Relaxed crystal structures

La2NiPt (Amm2), relaxed in r2SCAN:
{"group": "Amm2", "cell": {"a": 4.456, "b": 3.962, "c": 10.948}, "sites": [["La", "2a", 0, 0, 0], ["La", "2b", 0.5, 0, 0.2716], ["Ni", "2a", 0, 0, 0.7201], ["Pt", "2b", 0.5, 0, 0.5555]]}

Pt2SnSi2 (P63/mmc), relaxed in r2SCAN:
{"group": "P6_3/mmc", "cell": {"a": 4.057, "c": 12.368}, "sites": [["Pt", "4f", "1/3", "2/3", 0.129], ["Sn", "2b", 0, 0, 0.25], ["Si", "4f", "1/3", "2/3", 0.5645]]}

Pt2Si2Sb (P63/mmc), relaxed in r2SCAN:
{"group": "P6_3/mmc", "cell": {"a": 4.087, "c": 12.464}, "sites": [["Pt", "4f", "1/3", "2/3", 0.1277], ["Sb", "2b", 0, 0, 0.25], ["Si", "4f", "1/3", "2/3", 0.5642]]}

RbPtSi (Cmce), relaxed in r2SCAN:
{"group": "Cmce", "cell": {"a": 11.442, "b": 7.806, "c": 7.806}, "sites": [["Rb", "8d", 0.1954, 0, 0], ["Pt", "8f", 0, 0.1279, 0.3721], ["Si", "8f", 0, 0.1675, 0.6674]]}

RbPtSi (Pnma), relaxed in r2SCAN:
{"group": "Pnma", "cell": {"a": 8.269, "b": 4.418, "c": 10.621}, "sites": [["Rb", "4c", -0.0157, 0.25, 0.6926], ["Pt", "4c", 0.1045, 0.25, 0.0012], ["Si", "4c", 0.8192, 0.25, 0.0217]]}

Ca2Pt3Si5 (Ibam), relaxed in r2SCAN:
{"group": "Ibam", "cell": {"a": 10.043, "b": 11.529, "c": 5.941}, "sites": [["Ca", "8j", 0.2332, 0.3709, 0], ["Pt", "4a", 0, 0, 0.25], ["Pt", "8j", 0.1152, 0.6361, 0], ["Si", "4b", 0.5, 0, 0.25], ["Si", "8g", 0, 0.23, 0.25], ["Si", "8j", 0.1497, 0.1115, 0]]}

PtCdSi (P4/nmm), relaxed in r2SCAN:
{"group": "P4/nmm", "origin": 2, "cell": {"a": 4.233, "c": 6.198}, "sites": [["Pt", "2c", 0.25, 0.25, 0.3122], ["Cd", "2a", 0.75, 0.25, 0], ["Si", "2b", 0.75, 0.25, 0.5]]}

PtCdSi (Pnma), relaxed in r2SCAN:
{"group": "Pnma", "cell": {"a": 6.816, "b": 4.252, "c": 7.024}, "sites": [["Cd", "4c", 0.0017, 0.25, 0.6702], ["Pt", "4c", 0.1619, 0.25, 0.0569], ["Si", "4c", 0.8043, 0.25, 0.1245]]}

PtCdSi (Pnma), relaxed in r2SCAN:
{"group": "Pnma", "cell": {"a": 6.652, "b": 3.856, "c": 7.872}, "sites": [["Cd", "4c", 0.0261, 0.25, 0.6543], ["Si", "4c", 0.1482, 0.25, 0.0566], ["Pt", "4c", 0.7935, 0.25, 0.1382]]}
